Relaxed structures from a DFT study of AlCl3 adsorbed on amorphous HfO2 with 6.7 OH per nm²

They can include metastable forms and reference structures, such as a clean host or a free molecule. Learned potentials proposed many of the starting structures, and made any amorphous part.

A slab (AlCl3H14Hf28O63), relaxed in r2SCAN+rVV10 with the first 49 atoms held:
109
Lattice="11.0452 0 0 -0.3012 10.8186 0 0 0 34" pbc="T T F"
H 3.936 6.808 5
O 4.146 7.473 5.655
H 0.503 1.544 6.021
H 2.618 3.776 6.006
O 1.034 0.885 6.479
O 1.971 3.436 6.627
H 6.892 8.544 6.691
O 1.544 9.102 6.869
O 9.528 8.735 7.066
Hf 3.057 7.979 7.209
H 4.377 10.627 7.22
O 2.018 6.307 7.3
O 4.565 9.685 7.311
O 6.901 8.257 7.61
Hf -0.088 9.996 7.559
O 10.165 4.413 7.75
Hf 2.333 1.742 7.914
O 4.261 1.958 7.916
Hf 1.026 4.792 7.981
H 6.879 6.044 7.958
O 9.872 0.572 8.287
O 6.962 5.309 8.578
O 7.571 2.533 8.751
Hf 8.725 8.243 8.782
O 1.72 0.124 8.932
Hf 5.617 9.168 9.042
O 1.548 3.061 9.13
Hf 8.717 4.309 9.109
O 3.958 7.954 9.117
Hf 5.618 2.347 9.356
O 9.403 6.454 9.389
O 10.53 9.066 9.431
O 5.564 0.263 9.567
Hf 8.797 1.012 9.78
O 7.66 9.826 9.836
O 0.983 5.385 9.872
O 5.046 4.194 9.951
O 6.887 7.56 9.973
O 9.74 2.813 10.215
Hf 6.206 5.764 10.69
O 1.466 8.172 10.661
Hf 0.733 10.249 10.7
Hf -0.152 6.857 10.828
Hf 0.517 3.438 10.92
O 7.726 4.499 10.956
O 4.279 2.079 11.061
O 6.846 1.814 11.203
Hf 3.387 7.977 11.179
O 5.192 9.052 11.168
O 9.968 0.165 11.245
O 0.982 1.48 11.339
O 4.17 6.117 11.326
O 10.294 5.038 11.589
O 2.796 10.183 11.556
Hf 5.175 0.306 11.652
Hf 4.021 3.999 11.766
O 9.396 8.098 11.825
Hf 7.38 8.701 11.768
O 2.081 3.884 12.163
O 6.765 6.863 12.451
O 6.703 10.45 12.54
Hf 7.471 3.125 12.59
O 5.776 4.286 12.582
O 0.446 9.896 12.727
O 0.403 6.855 12.911
Hf 10.775 1.057 12.978
O 8.849 1.736 13.24
O -0.076 3.151 13.221
O 3.017 8.108 13.244
O 4.445 0.109 13.545
Hf 10.255 5.139 13.575
O 8.283 4.729 13.778
H 5.737 4.968 13.824
Hf 10.157 8.593 13.771
Hf 2.244 10.086 13.76
O 7.876 8.693 13.93
O 6.493 1.882 13.974
O 3.207 5.215 14.001
O 1.56 1.224 14.059
Hf 7.893 0.205 14.209
O 3.901 2.879 14.247
Hf 1.862 3.312 14.158
Hf 7.48 6.623 14.326
O 9.592 10.495 14.329
Hf 1.931 6.803 14.373
O 9.496 6.814 14.625
O 0.765 5.04 14.819
O 5.833 5.409 14.756
O 0.986 8.615 14.858
Hf 4.918 1.333 15.078
O 3.076 10.729 15.701
O 6.557 0.089 15.844
Hf 4.196 4.686 15.756
O 2.383 3.593 16.233
O 2.994 6.46 16.166
O 6.872 7.134 16.315
H 2.474 10.81 16.447
O 5.065 2.869 16.539
Cl 8.903 1.761 16.603
H 1.693 4.133 16.637
H 6.159 6.573 16.813
H 7.214 7.861 16.871
H 3.166 6.941 16.979
Al 7.419 0.355 17.345
H 5.425 2.723 17.425
O 5.121 5.607 17.384
H 5.613 5.079 18.018
Cl 8.141 9.399 17.992
Cl 6.21 1.165 18.906

A slab (AlCl3H14Hf28O63), relaxed in r2SCAN+rVV10 with the first 49 atoms held:
109
Lattice="11.0452 0 0 -0.3012 10.8186 0 0 0 34" pbc="T T F"
H 3.936 6.808 5
O 4.146 7.473 5.655
H 0.503 1.544 6.021
H 2.618 3.776 6.006
O 1.034 0.885 6.479
O 1.971 3.436 6.627
H 6.892 8.544 6.691
O 1.544 9.102 6.869
O 9.528 8.735 7.066
Hf 3.057 7.979 7.209
H 4.377 10.627 7.22
O 2.018 6.307 7.3
O 4.565 9.685 7.311
O 6.901 8.257 7.61
Hf -0.088 9.996 7.559
O 10.165 4.413 7.75
Hf 2.333 1.742 7.914
O 4.261 1.958 7.916
Hf 1.026 4.792 7.981
H 6.879 6.044 7.958
O 9.872 0.572 8.287
O 6.962 5.309 8.578
O 7.571 2.533 8.751
Hf 8.725 8.243 8.782
O 1.72 0.124 8.932
Hf 5.617 9.168 9.042
O 1.548 3.061 9.13
Hf 8.717 4.309 9.109
O 3.958 7.954 9.117
Hf 5.618 2.347 9.356
O 9.403 6.454 9.389
O 10.53 9.066 9.431
O 5.564 0.263 9.567
Hf 8.797 1.012 9.78
O 7.66 9.826 9.836
O 0.983 5.385 9.872
O 5.046 4.194 9.951
O 6.887 7.56 9.973
O 9.74 2.813 10.215
Hf 6.206 5.764 10.69
O 1.466 8.172 10.661
Hf 0.733 10.249 10.7
Hf -0.152 6.857 10.828
Hf 0.517 3.438 10.92
O 7.726 4.499 10.956
O 4.279 2.079 11.061
O 6.846 1.814 11.203
Hf 3.387 7.977 11.179
O 5.192 9.052 11.168
O 9.953 0.168 11.264
O 0.977 1.475 11.334
O 4.177 6.118 11.33
Hf 5.164 0.303 11.639
O 10.296 5.038 11.586
O 2.8 10.178 11.554
Hf 4.014 4.001 11.753
O 9.407 8.114 11.796
Hf 7.382 8.676 11.77
O 2.081 3.855 12.157
O 6.798 6.847 12.488
O 6.683 10.442 12.527
Hf 7.474 3.13 12.605
O 5.764 4.252 12.586
O 0.453 9.918 12.728
O 0.41 6.867 12.892
Hf 10.779 1.064 12.983
O -0.087 3.151 13.215
O 8.845 1.721 13.273
O 3.035 8.127 13.252
O 4.415 0.228 13.522
Hf 10.233 5.152 13.57
Hf 10.161 8.615 13.746
O 8.279 4.711 13.767
H 5.714 4.985 13.796
Hf 2.255 10.111 13.762
O 7.918 8.74 13.89
O 3.172 5.213 13.963
O 1.564 1.236 14.062
O 6.535 1.871 14.058
Hf 7.903 0.145 14.173
Hf 1.835 3.329 14.155
O 3.883 2.912 14.28
Hf 7.482 6.636 14.437
Hf 1.915 6.826 14.366
O 9.611 10.524 14.385
O 9.51 6.849 14.56
O 5.775 5.435 14.723
O 0.752 5.045 14.811
O 0.994 8.636 14.846
Hf 4.911 1.392 15.097
Hf 4.158 4.721 15.701
H 5.765 8.371 15.71
O 3.157 10.71 15.688
O 6.577 0.08 15.817
O 6.441 7.734 15.975
O 3.001 6.483 16.129
O 2.408 3.581 16.234
O 5.227 2.984 16.515
H 6.179 10.257 16.534
H 2.841 10.412 16.546
H 1.74 4.069 16.729
H 6.136 3.167 16.786
Cl 7.945 5.548 16.841
H 3.222 7.091 16.86
O 5.028 5.566 17.523
Al 6.123 7.023 17.62
Cl 4.445 8.577 17.869
H 5.368 4.867 18.093
Cl 7.109 7.384 19.458

A slab (AlCl3H14Hf28O63), relaxed in r2SCAN+rVV10 with the first 49 atoms held:
109
Lattice="11.0452 0 0 -0.3012 10.8186 0 0 0 34" pbc="T T F"
H 3.936 6.808 5
O 4.146 7.473 5.655
H 0.503 1.544 6.021
H 2.618 3.776 6.006
O 1.034 0.885 6.479
O 1.971 3.436 6.627
H 6.892 8.544 6.691
O 1.544 9.102 6.869
O 9.528 8.735 7.066
Hf 3.057 7.979 7.209
H 4.377 10.627 7.22
O 2.018 6.307 7.3
O 4.565 9.685 7.311
O 6.901 8.257 7.61
Hf -0.088 9.996 7.559
O 10.165 4.413 7.75
Hf 2.333 1.742 7.914
O 4.261 1.958 7.916
Hf 1.026 4.792 7.981
H 6.879 6.044 7.958
O 9.872 0.572 8.287
O 6.962 5.309 8.578
O 7.571 2.533 8.751
Hf 8.725 8.243 8.782
O 1.72 0.124 8.932
Hf 5.617 9.168 9.042
O 1.548 3.061 9.13
Hf 8.717 4.309 9.109
O 3.958 7.954 9.117
Hf 5.618 2.347 9.356
O 9.403 6.454 9.389
O 10.53 9.066 9.431
O 5.564 0.263 9.567
Hf 8.797 1.012 9.78
O 7.66 9.826 9.836
O 0.983 5.385 9.872
O 5.046 4.194 9.951
O 6.887 7.56 9.973
O 9.74 2.813 10.215
Hf 6.206 5.764 10.69
O 1.466 8.172 10.661
Hf 0.733 10.249 10.7
Hf -0.152 6.857 10.828
Hf 0.517 3.438 10.92
O 7.726 4.499 10.956
O 4.279 2.079 11.061
O 6.846 1.814 11.203
Hf 3.387 7.977 11.179
O 5.192 9.052 11.168
O 9.95 0.168 11.267
O 0.974 1.475 11.344
O 4.183 6.133 11.327
Hf 5.146 0.305 11.629
O 10.302 5.042 11.586
O 2.784 10.172 11.557
Hf 4.062 4.012 11.826
O 9.4 8.114 11.794
Hf 7.373 8.693 11.77
O 2.095 3.865 12.148
O 6.811 6.845 12.45
O 6.67 10.468 12.5
Hf 7.444 3.134 12.579
O 5.809 4.338 12.644
O 0.435 9.912 12.74
O 0.386 6.887 12.911
Hf 10.772 1.066 12.989
O -0.065 3.16 13.232
O 8.846 1.724 13.262
O 3.064 8.13 13.283
O 4.412 0.18 13.52
Hf 10.267 5.159 13.563
Hf 10.089 8.593 13.74
O 8.343 4.646 13.763
Hf 2.235 10.111 13.761
O 3.233 5.282 13.863
O 7.897 8.767 13.872
O 1.58 1.253 14.075
O 6.549 1.913 14.076
O 3.952 2.952 14.126
Hf 1.879 3.333 14.135
Hf 7.896 0.138 14.151
Hf 7.349 6.405 14.351
Hf 1.897 6.846 14.382
H 4.773 7.345 14.381
O 9.611 10.522 14.398
O 9.416 6.808 14.572
O 0.79 5.065 14.8
O 5.32 6.745 14.907
O 0.981 8.624 14.86
Hf 4.901 1.387 15.059
H 6.895 3.916 15.439
O 6.457 4.772 15.42
Hf 4.348 4.823 15.464
O 6.529 0.059 15.743
O 3.111 10.727 15.69
O 2.564 3.746 16.128
O 2.95 6.428 16.157
H 6.005 10.103 16.287
O 7.475 7.195 16.435
O 5.01 2.861 16.507
H 2.587 10.694 16.496
H 1.946 4.343 16.563
H 8.405 7.311 16.659
H 3.303 7.091 16.764
H 5.424 2.961 17.366
Cl 4.924 8.803 17.668
Al 6.393 7.24 17.839
Cl 5.135 5.458 18.088
Cl 7.65 7.467 19.516

A slab (AlCl3H14Hf28O63), relaxed in r2SCAN+rVV10 with the first 49 atoms held:
109
Lattice="11.0452 0 0 -0.3012 10.8186 0 0 0 34" pbc="T T F"
H 3.936 6.808 5
O 4.146 7.473 5.655
H 0.503 1.544 6.021
H 2.618 3.776 6.006
O 1.034 0.885 6.479
O 1.971 3.436 6.627
H 6.892 8.544 6.691
O 1.544 9.102 6.869
O 9.528 8.735 7.066
Hf 3.057 7.979 7.209
H 4.377 10.627 7.22
O 2.018 6.307 7.3
O 4.565 9.685 7.311
O 6.901 8.257 7.61
Hf -0.088 9.996 7.559
O 10.165 4.413 7.75
Hf 2.333 1.742 7.914
O 4.261 1.958 7.916
Hf 1.026 4.792 7.981
H 6.879 6.044 7.958
O 9.872 0.572 8.287
O 6.962 5.309 8.578
O 7.571 2.533 8.751
Hf 8.725 8.243 8.782
O 1.72 0.124 8.932
Hf 5.617 9.168 9.042
O 1.548 3.061 9.13
Hf 8.717 4.309 9.109
O 3.958 7.954 9.117
Hf 5.618 2.347 9.356
O 9.403 6.454 9.389
O 10.53 9.066 9.431
O 5.564 0.263 9.567
Hf 8.797 1.012 9.78
O 7.66 9.826 9.836
O 0.983 5.385 9.872
O 5.046 4.194 9.951
O 6.887 7.56 9.973
O 9.74 2.813 10.215
Hf 6.206 5.764 10.69
O 1.466 8.172 10.661
Hf 0.733 10.249 10.7
Hf -0.152 6.857 10.828
Hf 0.517 3.438 10.92
O 7.726 4.499 10.956
O 4.279 2.079 11.061
O 6.846 1.814 11.203
Hf 3.387 7.977 11.179
O 5.192 9.052 11.168
O 9.955 0.174 11.255
O 0.982 1.477 11.332
O 4.171 6.116 11.325
Hf 5.168 0.303 11.646
O 10.291 5.039 11.583
O 2.795 10.182 11.553
Hf 4.019 4.003 11.758
O 9.403 8.101 11.838
Hf 7.392 8.686 11.759
O 2.083 3.875 12.161
O 6.762 6.861 12.452
O 6.708 10.447 12.508
Hf 7.468 3.118 12.6
O 5.771 4.266 12.584
O 0.444 9.899 12.73
O 0.409 6.854 12.912
Hf 10.778 1.065 12.976
O -0.076 3.152 13.21
O 3.024 8.111 13.243
O 8.847 1.738 13.296
O 4.439 0.133 13.538
Hf 10.251 5.142 13.567
O 8.28 4.713 13.791
H 5.72 4.974 13.817
Hf 10.167 8.604 13.817
Hf 2.247 10.088 13.757
O 7.872 8.71 13.924
O 6.504 1.861 14
O 3.2 5.213 13.998
O 1.562 1.229 14.061
Hf 7.895 0.142 14.176
Hf 1.858 3.324 14.159
O 3.896 2.888 14.273
Hf 7.482 6.622 14.342
O 9.6 10.523 14.331
Hf 1.935 6.802 14.371
O 9.493 6.804 14.596
O 5.818 5.414 14.744
O 0.758 5.035 14.816
O 1.002 8.626 14.855
Hf 4.908 1.354 15.078
O 3.109 10.712 15.702
O 6.585 0.119 15.803
Hf 4.196 4.694 15.77
O 2.39 3.591 16.237
O 2.981 6.464 16.164
O 6.979 7.111 16.329
H 2.54 10.727 16.477
O 5.098 2.871 16.561
H 6.249 10.324 16.563
H 1.713 4.12 16.674
H 6.213 6.539 16.683
H 3.179 6.951 16.969
Cl 9.386 9.031 17.052
H 5.714 2.904 17.296
O 5.109 5.608 17.361
Al 7.695 7.923 17.744
H 5.594 5.254 18.111
Cl 6.175 9.28 18.451
Cl 8.116 6.403 19.163

A slab (H14Hf28O63), relaxed in r2SCAN+rVV10 with the first 49 atoms held:
105
Lattice="11.0452 0 0 -0.3012 10.8186 0 0 0 30" pbc="T T F"
H 3.936 6.808 5
O 4.146 7.473 5.655
H 0.503 1.544 6.021
H 2.618 3.776 6.006
O 1.034 0.885 6.479
O 1.971 3.436 6.627
H 6.892 8.544 6.691
O 1.544 9.102 6.869
O 9.528 8.735 7.066
Hf 3.057 7.979 7.209
H 4.377 10.627 7.22
O 2.018 6.307 7.3
O 4.565 9.685 7.311
O 6.901 8.257 7.61
Hf -0.088 9.996 7.559
O 10.165 4.413 7.75
Hf 2.333 1.742 7.914
O 4.261 1.958 7.916
Hf 1.026 4.792 7.981
H 6.879 6.044 7.958
O 9.872 0.572 8.287
O 6.962 5.309 8.578
O 7.571 2.533 8.751
Hf 8.725 8.243 8.782
O 1.72 0.124 8.932
Hf 5.617 9.168 9.042
O 1.548 3.061 9.13
Hf 8.717 4.309 9.109
O 3.958 7.954 9.117
Hf 5.618 2.347 9.356
O 9.403 6.454 9.389
O 10.53 9.066 9.431
O 5.564 0.263 9.567
Hf 8.797 1.012 9.78
O 7.66 9.826 9.836
O 0.983 5.385 9.872
O 5.046 4.194 9.951
O 6.887 7.56 9.973
O 9.74 2.813 10.215
Hf 6.206 5.764 10.69
O 1.466 8.172 10.661
Hf 0.733 10.249 10.7
Hf -0.152 6.857 10.828
Hf 0.517 3.438 10.92
O 7.726 4.499 10.956
O 4.279 2.079 11.061
O 6.846 1.814 11.203
Hf 3.387 7.977 11.179
O 5.192 9.052 11.168
O 9.917 0.171 11.286
O 0.956 1.468 11.341
O 4.171 6.118 11.328
O 10.296 5.037 11.586
O 2.785 10.18 11.55
Hf 5.165 0.312 11.659
Hf 7.388 8.716 11.746
Hf 4.028 4.003 11.769
O 9.401 8.096 11.82
O 2.093 3.855 12.167
O 6.77 6.869 12.444
O 6.684 10.446 12.513
Hf 7.477 3.104 12.602
O 5.784 4.29 12.587
O 0.433 9.898 12.731
O 0.404 6.851 12.911
Hf 10.754 1.057 13.003
O -0.069 3.153 13.216
O 3.02 8.113 13.244
O 8.854 1.756 13.354
O 4.411 0.141 13.539
Hf 10.262 5.136 13.57
O 8.29 4.731 13.775
H 5.794 4.912 13.838
Hf 10.157 8.602 13.776
Hf 2.243 10.095 13.759
O 6.466 1.893 13.935
O 7.881 8.705 13.899
O 3.232 5.21 13.988
O 1.547 1.216 14.078
Hf 7.851 0.141 14.21
Hf 1.889 3.292 14.171
O 3.903 2.871 14.343
Hf 7.467 6.632 14.292
Hf 1.937 6.8 14.362
O 9.598 10.491 14.402
O 9.48 6.818 14.627
O 0.775 5.037 14.815
O 5.887 5.363 14.776
O 0.981 8.601 14.863
Hf 5.013 1.238 15.141
O 6.562 0.029 15.708
Hf 4.209 4.656 15.731
O 3.081 10.673 15.709
O 2.99 6.445 16.15
O 6.639 7.455 16.152
H 6.44 8.399 16.249
O 2.375 3.624 16.264
H 2.467 10.741 16.444
O 5.118 2.845 16.58
H 1.703 4.218 16.617
H 5.986 6.86 16.673
H 3.18 6.914 16.965
H 5.74 2.859 17.31
O 5.116 5.688 17.334
H 5.708 5.249 17.949
